Relaxed surfaces of SrLaNi8B2 (P6/mmm)

Miller indices refer to the conventional cell with roughly a = 5.0 Å, c = 6.8 Å. A slab's termination, or an adsorbate's site, needn't be the most stable one. Unless it was free, the lattice is the bulk crystal's, which may come from another functional.

A (10-11) slab (12 B, 6 La, 48 Ni and 6 Sr atoms), relaxed in LDA:
72
Lattice="8.3979 0 0 -2.9657 9.5303 0 0 0 26.5613" pbc="T T F"
Sr 5.207 9.455 7.471
Ni 0.411 2.635 8.71
Ni 2.648 3.426 8.685
Ni -1.145 7.587 8.711
Ni 1.136 8.206 8.7
Ni 5.125 2.932 8.944
Ni 4.389 5.254 8.937
Ni 3.558 7.655 8.95
Ni 5.805 0.487 8.957
B 6.912 2.126 8.978
B 5.401 6.932 8.975
La 1.074 5.549 9.454
La 2.697 0.851 9.673
B 5.458 4.315 10.245
B 3.961 9.069 10.239
Ni -0.349 1.155 10.339
Ni -1.115 3.593 10.28
Ni 6.541 5.944 10.283
Ni -2.603 8.37 10.342
Ni 3.587 3.73 10.758
Ni 2.102 8.493 10.773
Ni 1.227 3.041 10.86
Ni -0.228 7.725 10.852
Sr 3.922 6.438 11.431
Sr 5.462 1.709 11.464
Ni -0.229 5.156 11.984
Ni 1.228 0.379 12.074
Ni 5.837 4.438 12.209
Ni 4.333 9.18 12.204
Ni 2.825 2.192 12.534
Ni 2.08 4.564 12.534
Ni 1.328 6.943 12.53
Ni 0.593 9.332 12.531
B 3.965 3.848 12.691
B 2.469 8.607 12.705
La -0.237 2.557 13.291
La -1.745 7.28 13.27
B 3.946 1.229 13.856
B 2.451 5.988 13.87
Ni 5.822 0.504 14.031
Ni 5.087 2.893 14.032
Ni 4.335 5.273 14.027
Ni 3.591 7.644 14.027
Ni 2.083 0.657 14.357
Ni 0.579 5.398 14.353
Ni 5.188 9.457 14.487
Ni 6.645 4.681 14.578
Sr 2.494 3.399 15.13
Sr 0.954 8.127 15.097
Ni 6.644 2.111 15.709
Ni 5.189 6.795 15.702
Ni 4.313 1.343 15.788
Ni 2.829 6.106 15.803
Ni 0.621 1.467 16.22
Ni -1.633 8.682 16.223
B 2.454 0.767 16.322
Ni -0.125 3.892 16.278
B 0.957 5.521 16.317
Ni -0.867 6.243 16.281
La 3.719 8.985 16.889
La 5.342 4.288 17.108
Ni 2.857 2.182 17.612
B 1.014 2.904 17.586
Ni 2.027 4.582 17.624
Ni 1.291 6.905 17.618
B -0.496 7.71 17.583
Ni 0.611 9.35 17.604
Ni 5.28 1.63 17.861
Ni 7.56 2.249 17.85
Ni 3.767 6.41 17.876
Ni 6.005 7.202 17.851
Sr 1.209 0.381 19.09

A (10-11) slab (6 B, 3 La, 24 Ni and 3 Sr atoms), relaxed in LDA with the first 14 atoms held:
36
Lattice="4.9906 0 0 2.4953 8.0186 0 0 0 25.9546" pbc="T T F"
Ni 2.495 2.068 10.854
Sr 4.991 5.689 11.46
Ni 4.991 1.292 12.067
Ni 2.495 6.859 12.209
Ni 1.248 3.354 12.532
Ni 3.743 3.354 12.532
B 2.495 4.913 12.674
La 2.495 0.515 13.281
B 4.991 4.136 13.887
Ni 3.743 5.695 14.029
Ni 6.238 5.695 14.029
Ni 4.991 2.189 14.352
Ni 2.495 7.757 14.494
Sr 2.495 3.36 15.101
Sr 2.495 7.81 7.494
Ni 2.495 1.154 8.686
Ni 2.495 3.509 8.654
Ni 3.731 5.678 8.945
Ni 6.25 5.678 8.945
B 4.991 7.211 8.959
La 4.991 2.81 9.639
B 2.495 6.474 10.235
Ni 1.219 0 10.311
Ni 3.771 0 10.311
Ni 2.495 4.521 10.745
Ni 4.991 6.958 15.703
Ni 4.991 4.503 15.804
Ni 1.221 1.018 16.219
Ni 3.769 1.018 16.219
B 4.991 2.548 16.314
La 2.495 6.349 17.046
B 2.495 1.816 17.527
Ni 1.217 3.284 17.611
Ni 3.774 3.284 17.611
Ni 4.991 5.487 17.849
Ni 4.991 7.882 17.821

A (10-10) slab (6 B, 3 La, 24 Ni and 3 Sr atoms), relaxed in LDA with the first 12 atoms held:
36
Lattice="4.9906 0 0 0 6.7541 0 0 0 27.1652" pbc="T T F"
Sr 2.495 0 12.142
Ni 0 1.389 12.142
La 2.495 3.377 12.142
Ni 0 5.365 12.142
B 0 0 13.583
Ni 0 3.377 13.583
Ni 1.248 1.389 14.303
Ni 3.743 1.389 14.303
Ni 1.248 5.365 14.303
Ni 3.743 5.365 14.303
B 2.495 0 15.023
Ni 2.495 3.377 15.023
Sr 0 0 7.323
Ni 2.495 1.483 7.915
Ni 2.495 5.272 7.915
La 0 3.377 8.123
B 2.495 0 9.124
Ni 2.495 3.377 9.332
Ni 1.219 1.346 9.932
Ni 3.772 1.346 9.932
Ni 1.219 5.408 9.932
Ni 3.772 5.408 9.932
B 0 0 10.685
Ni 0 3.377 10.71
La 0 3.377 16.346
Sr 0 0 16.479
Ni 2.495 1.411 16.475
Ni 2.495 5.343 16.475
B 2.495 0 17.927
Ni 2.495 3.377 18.21
Ni 1.26 1.319 18.676
Ni 3.731 1.319 18.676
Ni 1.26 5.435 18.676
Ni 3.731 5.435 18.676
Ni 0 3.377 18.781
B 0 0 19.22

A (11-22) slab (12 B, 6 La, 48 Ni and 6 Sr atoms), relaxed in LDA:
72
Lattice="8.3979 0 0 0 8.6439 0 0 0 27.3256" pbc="T T F"
Ni 2.966 0 7.955
Sr 3.845 4.322 8.022
La 8.024 0 8.629
B 3.969 1.478 8.632
Ni 5.846 2.126 8.647
Ni 5.846 6.518 8.647
B 3.969 7.166 8.632
Ni 8.022 3.028 8.85
Ni 8.022 5.616 8.85
Ni 2.098 2.141 8.875
Ni 2.098 6.503 8.875
Ni 5.084 0 9.387
Ni 1.431 4.322 9.795
Ni 4.339 2.208 10.451
Ni 4.339 6.436 10.451
Sr 2.491 0 10.648
B 2.497 2.889 10.622
B 2.497 5.755 10.622
Ni 6.703 1.364 10.665
La 6.547 4.322 10.712
Ni 6.703 7.28 10.665
Ni 0.621 2.153 10.832
Ni 0.621 6.49 10.832
Ni 3.604 4.322 11.403
Ni 8.285 0 11.858
Ni 2.844 2.175 12.463
Ni 2.844 6.469 12.463
Sr 0.965 4.322 12.622
La 5.175 0 12.681
B 0.99 1.45 12.663
Ni 5.165 2.871 12.688
Ni 5.165 5.773 12.688
B 0.99 7.194 12.663
Ni 7.509 2.142 12.847
Ni 7.509 6.502 12.847
Ni 2.099 0 13.479
Ni 6.783 4.322 13.847
Ni 1.373 2.18 14.478
Ni 1.373 6.464 14.478
Ni 3.717 1.451 14.638
La 3.708 4.322 14.644
Ni 3.717 7.193 14.638
Sr 7.917 0 14.704
B 7.892 2.872 14.663
B 7.892 5.772 14.663
Ni 6.038 2.147 14.863
Ni 6.038 6.497 14.863
Ni 0.598 4.322 15.468
Ni 5.279 0 15.922
Ni 8.262 2.168 16.493
Ni 8.262 6.475 16.493
La 2.335 0 16.613
B 6.385 1.433 16.704
Ni 2.18 2.958 16.661
Sr 6.391 4.322 16.678
Ni 2.18 5.686 16.661
B 6.385 7.211 16.704
Ni 4.544 2.114 16.874
Ni 4.544 6.53 16.874
Ni 7.451 0 17.531
Ni 3.798 4.322 17.938
Ni 0.86 1.294 18.476
Ni 6.784 2.181 18.451
Ni 6.784 6.463 18.451
Ni 0.86 7.35 18.476
Ni 3.037 2.196 18.678
B 4.913 2.844 18.694
La 0.858 4.322 18.697
B 4.913 5.8 18.694
Ni 3.037 6.448 18.678
Sr 5.037 0 19.304
Ni 5.916 4.322 19.37

A (10-12) slab (8 B, 4 La, 32 Ni and 4 Sr atoms), relaxed in LDA with the first 19 atoms held:
48
Lattice="4.9906 0 0 0 10.9698 0 0 0 25.633" pbc="T T F"
Sr 0 4.159 10.717
La 2.495 9.643 10.717
Ni 1.248 1.6 10.953
Ni 3.743 1.6 10.953
B 2.495 3.023 11.604
Ni 0 8.508 11.604
Ni 2.495 5.014 11.812
Ni 0 10.867 12.283
B 0 1.888 12.491
Ni 2.495 7.373 12.491
Ni 1.248 3.311 13.142
Ni 3.743 3.311 13.142
Sr 2.495 0.753 13.378
La 0 6.238 13.378
Ni 1.248 9.165 13.614
Ni 3.743 9.165 13.614
Ni 2.495 5.103 14.265
B 0 10.588 14.265
Ni 0 1.608 14.473
Sr 2.495 7.491 7.544
La 0 1.887 8.116
Ni 1.264 10.119 8.078
Ni 3.726 10.119 8.078
Ni 1.233 5.038 8.403
Ni 3.758 5.038 8.403
B 0 6.478 8.897
Ni 2.495 0.914 8.983
Ni 0 8.426 9.153
Ni 2.495 3.264 9.612
B 2.495 5.307 9.834
Ni 0 10.783 9.903
Ni 1.272 6.775 10.419
Ni 3.718 6.775 10.419
Ni 2.495 7.473 14.945
Ni 0 3.975 15.011
B 2.495 9.432 15.074
Ni 1.217 10.762 15.79
Ni 3.774 10.762 15.79
Ni 1.259 5.665 16.245
Ni 3.732 5.665 16.245
La 2.495 2.863 16.347
Ni 0 2.343 16.757
B 2.495 7.035 16.814
B 0 4.322 16.875
Ni 2.495 8.975 16.914
Sr 0 8.204 17.436
Ni 2.495 0.199 17.741
Ni 0 0.326 17.723

A (0001) slab (4 B, 2 La, 16 Ni and 2 Sr atoms), relaxed in LDA with the first 9 atoms held:
24
Lattice="4.9906 0 0 -2.4953 4.322 0 0 0 27.1605" pbc="T T F"
La 0 0 12.586
Ni 2.495 1.441 12.586
Ni 0 2.881 12.586
Ni 2.495 0 14.574
Ni -1.248 2.161 14.574
Ni 1.248 2.161 14.574
Sr 0 0 15.963
B 2.495 1.441 15.963
B 0 2.881 15.963
Ni 2.495 0 7.888
Ni -1.248 2.161 7.888
Ni 1.248 2.161 7.888
Sr 0 0 9.037
B 2.495 1.441 9.221
B 0 2.881 9.221
Ni 2.495 0 10.631
Ni -1.248 2.161 10.631
Ni 1.248 2.161 10.631
Ni 2.495 0 17.347
Ni -1.248 2.161 17.347
Ni 1.248 2.161 17.347
Ni 2.495 1.441 19.267
Ni 0 2.881 19.267
La 0 0 19.473

A (11-23) slab (14 B, 7 La, 56 Ni and 7 Sr atoms), relaxed in LDA with the first 31 atoms held:
84
Lattice="8.6439 0 0 4.322 10.0825 0 0 0 27.3409" pbc="T T F"
Ni 2.161 4.529 11.555
Ni 6.483 4.529 11.555
Ni 8.644 9.971 11.999
Ni 5.763 6.787 12.195
La 8.644 6.787 12.195
Ni 11.525 6.787 12.195
Ni 8.644 3.603 12.39
Ni 6.483 9.045 12.835
Ni 10.805 9.045 12.835
B 2.881 0.819 13.03
B 5.763 0.819 13.03
Sr 8.644 0.819 13.03
Ni 2.161 2.676 13.226
Ni 6.483 2.676 13.226
Ni 4.322 8.118 13.67
La 4.322 4.934 13.866
Ni 7.203 4.934 13.866
Ni 10.085 4.934 13.866
Ni 4.322 1.75 14.062
Ni 6.483 7.192 14.506
Ni 10.805 7.192 14.506
B 5.763 9.049 14.702
Sr 8.644 9.049 14.702
B 11.525 9.049 14.702
Ni 2.161 0.824 14.898
Ni 6.483 0.824 14.898
Ni 8.644 6.266 15.342
Ni 2.881 3.081 15.538
Ni 5.763 3.081 15.538
La 8.644 3.081 15.538
Ni 4.322 9.98 15.733
Sr 4.67 6.227 7.519
Ni 2.303 4.826 7.984
B 10.092 6.551 8.115
Ni 4.61 8.874 8.078
Ni 10.972 8.195 8.388
La 4.482 0.289 8.711
Ni 4.337 3.656 8.781
B 6.463 8.26 8.834
Ni 1.721 0.206 9.046
Ni 7.292 0.338 8.961
Sr 8.477 4.342 9.01
Ni 8.544 7.394 8.988
Ni 2.183 2.645 9.503
Ni 6.413 2.629 9.579
B 2.879 4.525 9.741
B 5.77 4.57 9.697
Ni 10.769 6.362 9.92
Ni 6.454 6.483 9.879
Ni 8.654 1.748 10.327
Ni 7.265 8.696 10.532
Ni 9.965 8.659 10.513
La 4.256 8.543 10.644
Ni 4.334 5.513 10.673
Ni 6.473 0.805 11.171
Ni 2.178 0.865 11.209
B 1.428 2.714 11.324
Sr 4.318 2.671 11.361
B 7.228 2.683 11.356
Ni 6.558 5.294 16.224
Ni 10.728 5.301 16.212
Sr 4.321 7.123 16.344
B 7.223 7.138 16.365
B 10.077 7.139 16.364
Ni 6.474 8.997 16.521
Ni 10.81 8.992 16.513
Ni 4.305 4.345 17.109
Ni 7.097 1.134 17.162
Ni 1.547 1.126 17.3
La 4.26 1.467 17.352
Ni 8.659 8.025 17.395
Ni 2.039 3.493 17.739
Ni 6.505 3.48 17.806
B 2.827 5.289 18.052
B 5.798 5.29 18.055
Ni 6.463 7.173 18.153
Ni 10.829 7.181 18.161
Ni 8.618 2.498 18.307
Ni 7.34 9.508 18.609
Ni 10.05 9.647 18.612
Sr 8.628 5.394 18.843
La 4.335 9.561 18.819
Ni 4.314 6.154 18.896
Ni 6.662 1.646 19.294

A (20-21) slab (10 B, 5 La, 40 Ni and 5 Sr atoms), relaxed in LDA with the first 24 atoms held:
60
Lattice="4.9906 0 0 2.4953 14.1829 0 0 0 25.588" pbc="T T F"
Ni 2.495 9.21 10.907
Ni 4.991 0.006 10.988
Ni 3.743 7.098 10.988
Ni 6.238 7.098 10.988
B 4.991 5.555 11.25
La 2.495 1.899 11.593
B 2.495 12.427 11.936
Ni 4.991 3.793 12.199
Ni 3.743 10.884 12.199
Ni 6.238 10.884 12.199
Ni 4.991 8.771 12.279
Sr 2.495 5.116 12.622
Ni 4.991 1.46 12.965
Ni 4.991 6.439 13.046
Ni 3.743 13.53 13.046
Ni 6.238 13.53 13.046
B 4.991 11.988 13.309
La 2.495 8.332 13.652
B 4.991 4.677 13.995
Ni 2.495 1.021 14.338
Ni 1.248 3.134 14.257
Ni 3.743 3.134 14.257
Ni 4.991 10.226 14.257
Sr 2.495 11.549 14.681
B 4.991 13.607 7.965
Sr 4.991 6.246 8.099
Ni 3.7 12.213 8.14
Ni 6.281 12.212 8.14
Ni 2.495 4.88 8.294
Ni 2.496 10.045 8.443
Ni 1.253 0.602 8.832
Ni 3.737 0.602 8.832
Ni 2.496 7.772 9.028
Ni 2.496 2.655 9.15
B 2.495 13.318 9.169
La 4.991 9.632 9.573
B 2.495 6.003 9.812
Ni 4.99 2.38 9.935
Ni 1.218 4.455 10.176
Ni 3.773 4.455 10.176
Ni 2.495 11.557 10.182
Sr 4.991 12.888 10.579
Ni 4.99 7.917 14.999
Ni 1.21 5.759 15.128
Ni 3.781 5.759 15.128
Ni 4.99 12.845 15.062
B 2.495 4.225 15.456
La 4.99 0.539 15.663
B 4.991 11.098 16.066
Ni 2.495 2.437 16.207
Ni 2.495 7.537 16.269
Ni 3.734 9.626 16.415
Ni 6.247 9.626 16.415
Ni 2.495 0.172 16.8
Ni 2.495 5.303 17.045
Sr 4.991 3.71 17.147
Ni 3.789 12.161 17.121
Ni 6.192 12.161 17.121
B 2.495 10.777 17.338
La 4.991 7.403 17.507

A (11-20) slab (10 B, 5 La, 40 Ni and 5 Sr atoms), relaxed in LDA:
60
Lattice="6.7541 0 0 0 8.6439 0 0 0 28.1164" pbc="T T F"
Ni 1.52 6.376 7.985
Ni 5.234 6.376 7.985
Sr 0 0.102 8.572
B 0 5.801 8.976
Ni 1.327 4.29 9.083
Ni 5.427 4.29 9.083
Ni 3.377 5.555 9.143
B 0 2.954 9.185
La 3.377 8.533 9.322
Ni 3.377 3.106 9.487
Ni 1.346 2.12 10.257
Ni 5.408 2.12 10.257
Ni 1.382 6.53 10.297
Ni 5.372 6.53 10.297
Ni 1.365 0.007 11.494
Ni 5.389 0.007 11.494
B 0 1.421 11.529
Ni 3.377 1.461 11.481
B 0 7.221 11.511
Sr 0 4.338 11.56
Ni 3.377 7.208 11.591
La 3.377 4.356 11.711
Ni 1.376 2.146 12.803
Ni 5.378 2.146 12.803
Ni 1.369 6.508 12.805
Ni 5.385 6.508 12.805
Sr 0 0.005 14.058
La 3.377 0.036 14.058
Ni 3.377 2.809 14.058
B 0 2.88 14.058
Ni 1.391 4.324 14.058
Ni 5.363 4.324 14.058
B 0 5.765 14.058
Ni 3.377 5.854 14.058
Ni 1.376 2.146 15.313
Ni 5.378 2.146 15.313
Ni 1.369 6.508 15.312
Ni 5.385 6.508 15.312
La 3.377 4.356 16.406
Ni 3.377 7.208 16.525
Ni 1.365 0.007 16.623
Ni 5.389 0.007 16.623
B 0 1.421 16.587
Ni 3.377 1.461 16.635
Sr 0 4.338 16.556
B 0 7.221 16.606
Ni 1.382 6.53 17.82
Ni 5.372 6.53 17.82
Ni 1.346 2.12 17.86
Ni 5.408 2.12 17.86
Ni 3.377 3.106 18.629
La 3.377 8.533 18.795
B 0 2.954 18.932
Ni 1.327 4.29 19.033
Ni 5.427 4.29 19.033
Ni 3.377 5.555 18.974
B 0 5.801 19.141
Sr 0 0.102 19.545
Ni 1.52 6.376 20.131
Ni 5.234 6.376 20.131

A (11-21) slab (10 B, 5 La, 40 Ni and 5 Sr atoms), relaxed in LDA with the first 23 atoms held:
60
Lattice="8.3979 0 0 3.9493 7.4113 0 0 0 27.3433" pbc="T T F"
B 5.432 1.58 11.812
B 3.949 4.051 11.812
Sr 10.864 6.521 11.812
Ni 5.808 3.486 12.294
Ni 4.315 0.07 12.501
Ni 2.091 3.775 12.501
La 1.233 0.74 12.983
Ni 8.148 3.211 12.983
Ni 6.665 5.681 12.983
Ni 6.549 1.411 13.464
Ni 4.325 5.117 13.464
Ni 9.006 5.406 13.672
Sr 3.949 2.371 14.153
B 10.864 4.841 14.153
B 9.381 7.311 14.153
Ni 11.24 6.747 14.635
Ni 9.747 3.33 14.842
Ni 7.523 7.036 14.842
Ni 8.148 1.53 15.323
La 6.665 4.001 15.323
Ni 5.183 6.471 15.323
Ni 5.808 0.966 15.805
Ni 3.584 4.672 15.805
Ni 5.639 0.651 7.954
La 2.482 1.381 8.433
Ni 8.22 6.257 8.533
Sr 5.524 3.371 8.826
Ni 9.379 4.199 8.778
Ni 8.112 2.263 8.887
Ni 5.932 6.146 8.998
Ni 10.639 6.272 9.026
B 6.891 0.821 9.38
B 4.046 5.747 9.431
Ni 0.323 0.214 9.898
Ni 2.967 4.232 10.102
Ni 5.021 0.554 10.163
Ni 1.31 2.426 10.587
Ni 2.653 0.057 10.772
La 8.06 4.874 10.839
Ni 7.24 1.872 11.09
Ni 5.059 5.503 11.119
Ni 3.64 2.197 11.28
Ni 2.09 1.267 16.096
B 3.933 0.689 16.509
B 2.459 3.146 16.517
Sr 9.365 5.629 16.462
Ni 4.302 2.577 16.989
Ni 6.741 6.646 17.188
Ni 9.029 2.832 17.259
Ni 6.638 2.422 17.54
Ni 5.249 4.685 17.63
La 12.159 7.281 17.595
Ni 5.089 0.508 18.071
Ni 2.866 4.245 18.082
Ni 7.598 4.475 18.342
B 9.439 4.03 18.697
B 7.912 6.447 18.8
Ni 9.664 5.821 19.192
Sr 2.817 1.677 19.299
Ni 6.124 6.039 19.302

A (10-10) slab (12 B, 6 La, 48 Ni and 6 Sr atoms), relaxed in LDA:
72
Lattice="4.9906 0 0 0 13.5083 0 0 0 28.6059" pbc="T T F"
Sr 0 13.121 7.643
Ni 2.495 1.503 7.971
Ni 2.495 5.225 8.027
La 0 3.542 8.085
B 2.495 0.016 9.176
B 2.495 6.729 9.218
Ni 2.495 3.364 9.419
Ni 2.495 10.113 9.777
Ni 1.197 1.348 9.927
Ni 3.793 1.348 9.927
Ni 1.242 8.055 9.881
Ni 3.748 8.055 9.881
Ni 1.207 5.423 9.969
Ni 3.783 5.423 9.969
Ni 1.273 12.173 9.957
Ni 3.718 12.173 9.957
Ni 0 10.124 10.331
Ni 0 3.378 10.714
B 0 6.787 10.689
B 0 13.492 10.689
Sr 2.495 0.014 12.124
Ni 0 1.391 12.133
Ni 0 5.381 12.137
Sr 2.495 6.808 12.102
Ni 0 8.225 12.111
Ni 0 12.083 12.137
La 2.495 3.399 12.203
La 2.495 10.141 12.247
B 0 6.799 13.541
Ni 0 3.392 13.572
Ni 0 10.153 13.65
B 0 13.5 13.562
Ni 1.247 1.39 14.295
Ni 3.743 1.39 14.295
Ni 1.246 5.402 14.282
Ni 3.745 5.402 14.282
Ni 1.248 8.144 14.311
Ni 3.743 8.144 14.311
Ni 1.25 12.156 14.324
Ni 3.741 12.156 14.324
Ni 2.495 3.398 14.956
B 2.495 6.746 15.044
Ni 2.495 10.146 15.034
B 2.495 0.045 15.065
La 0 3.387 16.359
La 0 10.154 16.403
Sr 0 0.054 16.503
Ni 2.495 1.471 16.495
Ni 2.495 5.329 16.469
Sr 0 6.769 16.482
Ni 2.495 8.145 16.473
Ni 2.495 12.135 16.469
B 2.495 0.033 17.917
B 2.495 6.738 17.917
Ni 2.495 10.132 17.892
Ni 2.495 3.37 18.275
Ni 1.223 5.419 18.649
Ni 3.768 5.419 18.649
Ni 1.288 12.177 18.637
Ni 3.703 12.177 18.637
Ni 1.253 1.301 18.725
Ni 3.737 1.301 18.725
Ni 1.298 8.102 18.679
Ni 3.693 8.102 18.679
Ni 0 3.359 18.829
Ni 0 10.119 19.187
B 0 6.77 19.43
B 0 13.483 19.387
La 2.495 10.296 20.521
Ni 0 8.257 20.635
Ni 0 11.979 20.579
Sr 2.495 6.366 20.963

A (20-21) slab (20 B, 10 La, 80 Ni and 10 Sr atoms), relaxed in LDA:
120
Lattice="4.9906 0 0 0 28.3657 0 0 0 25.931" pbc="T T F"
La 0 2.766 8.039
B 2.495 27.768 8.25
Sr 0 6.492 8.29
B 0 13.671 8.322
Ni 2.495 4.821 8.427
Ni 1.299 12.291 8.494
Ni 3.691 12.291 8.494
Sr 2.495 20.331 8.476
Ni 1.202 26.389 8.481
Ni 3.789 26.389 8.481
Ni 2.495 10.12 8.735
Ni 0 18.972 8.723
Ni 0 24.203 8.807
Ni 1.258 0.561 9.164
Ni 3.733 0.561 9.164
Ni 2.495 7.821 9.235
Ni 1.242 14.829 9.208
Ni 3.748 14.829 9.208
Ni 2.495 2.636 9.337
Ni 0 21.904 9.367
B 0 27.461 9.528
B 2.495 13.376 9.566
Ni 0 16.814 9.669
La 0 9.733 9.82
B 2.495 5.99 9.948
La 2.495 23.788 9.876
B 0 20.147 10.193
Ni 2.495 16.585 10.326
Ni 1.209 4.46 10.363
Ni 3.781 4.46 10.363
Ni 0 2.292 10.547
Ni 2.495 11.602 10.527
Ni 1.278 18.627 10.639
Ni 3.713 18.627 10.639
Ni 0 25.727 10.55
Sr 0 12.944 10.947
Sr 2.495 27.036 10.919
Ni 1.225 7.064 11.117
Ni 3.766 7.064 11.117
Ni 2.495 9.231 11.121
Ni 0 23.375 11.207
Ni 1.274 21.223 11.313
Ni 3.717 21.223 11.313
Ni 0 28.361 11.323
Ni 2.495 14.294 11.378
B 0 5.565 11.473
B 2.495 19.729 11.699
La 2.495 1.875 11.992
La 0 16.077 12.123
B 2.495 12.482 12.29
B 0 26.615 12.307
Ni 0 8.781 12.42
Ni 0 3.779 12.467
Ni 1.246 10.886 12.506
Ni 3.744 10.886 12.506
Ni 1.248 25.041 12.547
Ni 3.743 25.041 12.547
Ni 2.495 22.936 12.603
Ni 2.495 17.93 12.68
Sr 2.495 5.11 12.837
Sr 0 19.305 13.094
Ni 0 1.479 13.328
Ni 0 6.484 13.251
Ni 1.249 13.529 13.425
Ni 3.742 13.529 13.425
Ni 1.247 27.739 13.384
Ni 3.743 27.739 13.384
Ni 2.495 15.634 13.511
Ni 2.495 20.636 13.464
B 0 11.933 13.641
B 2.495 26.165 13.624
La 2.495 8.337 13.808
La 0 22.539 13.938
B 0 4.686 14.232
B 2.495 18.85 14.458
Ni 1.222 3.191 14.618
Ni 3.769 3.191 14.618
Ni 0 10.121 14.553
Ni 2.495 24.419 14.608
Ni 2.495 1.04 14.724
Ni 0 15.183 14.81
Ni 1.27 17.35 14.814
Ni 3.72 17.35 14.814
Sr 2.495 11.471 14.984
Sr 0 25.744 15.012
Ni 1.218 5.787 15.292
Ni 3.773 5.787 15.292
Ni 0 12.813 15.404
Ni 2.495 22.122 15.384
Ni 2.495 27.053 15.381
Ni 0 7.83 15.605
Ni 1.286 19.955 15.568
Ni 3.705 19.955 15.568
B 2.495 4.268 15.738
B 0 18.424 15.983
La 0 0.627 16.055
La 2.495 14.681 16.111
Ni 2.495 7.601 16.262
B 0 11.039 16.365
B 2.495 25.319 16.403
Ni 2.495 2.511 16.564
Ni 0 21.779 16.594
Ni 1.253 9.586 16.723
Ni 3.738 9.586 16.723
Ni 0 16.593 16.696
Ni 1.238 23.854 16.767
Ni 3.753 23.854 16.767
Ni 2.495 0.211 17.124
Ni 2.495 5.443 17.208
Ni 0 14.294 17.196
Ni 1.196 12.123 17.437
Ni 3.795 12.123 17.437
Sr 0 4.084 17.455
Ni 0 19.594 17.504
Ni 1.294 26.392 17.45
Ni 3.697 26.392 17.45
B 2.495 10.744 17.609
Sr 2.495 17.923 17.641
B 0 25.013 17.681
La 2.495 21.648 17.892
